Relaxed crystal structures

ZrI4 (C2/c), relaxed in r2SCAN+rVV10:
{"group": "C2/c", "cell": {"a": 11.828, "b": 11.839, "c": 12.98, "beta": 116.34}, "sites": [["Zr", "8f", 0.078, 0.1398, 0.1247], ["I", "8f", 0.0537, 0.368, 0.1158], ["I", "8f", 0.0638, 0.1169, 0.6207], ["I", "8f", 0.1754, 0.1173, 0.3706], ["I", "8f", 0.1882, 0.3756, 0.8652]]}

BeI2 (Ibam), relaxed in r2SCAN+rVV10:
{"group": "Ibam", "cell": {"a": 11.329, "b": 5.986, "c": 6.01}, "sites": [["Be", "4a", 0, 0, 0.25], ["I", "8j", 0.1186, 0.224, 0]]}

Sc7NI12 (R-3), relaxed in r2SCAN+rVV10:
{"group": "R-3", "cell": {"a": 14.723, "c": 9.82}, "sites": [["N", "3a", 0, 0, 0], ["Sc", "3b", 0, 0, 0.5], ["Sc", "18f", 0.1415, 0.0407, 0.1293], ["I", "18f", 0.3045, 0.2275, 0.0001], ["I", "18f", 0.1285, 0.181, 0.3309]]}

YSc6NI12 (R-3), relaxed in r2SCAN+rVV10:
{"group": "R-3", "cell": {"a": 14.753, "c": 10.024}, "sites": [["N", "3a", 0, 0, 0], ["Y", "3b", 0, 0, 0.5], ["Sc", "18f", 0.1408, 0.0402, 0.1263], ["I", "18f", 0.3043, 0.2267, 0.0001], ["I", "18f", 0.1315, 0.1845, 0.3227]]}

IOF (P212121), relaxed in r2SCAN+rVV10:
{"group": "P2_12_12_1", "cell": {"a": 3.848, "b": 4.472, "c": 12.494}, "sites": [["I", "4a", 1.003, 0.864, 0.1406], ["O", "4a", 0.7712, 0.1859, 0.2402], ["F", "4a", 0.7039, -0.0191, -0.0512]]}
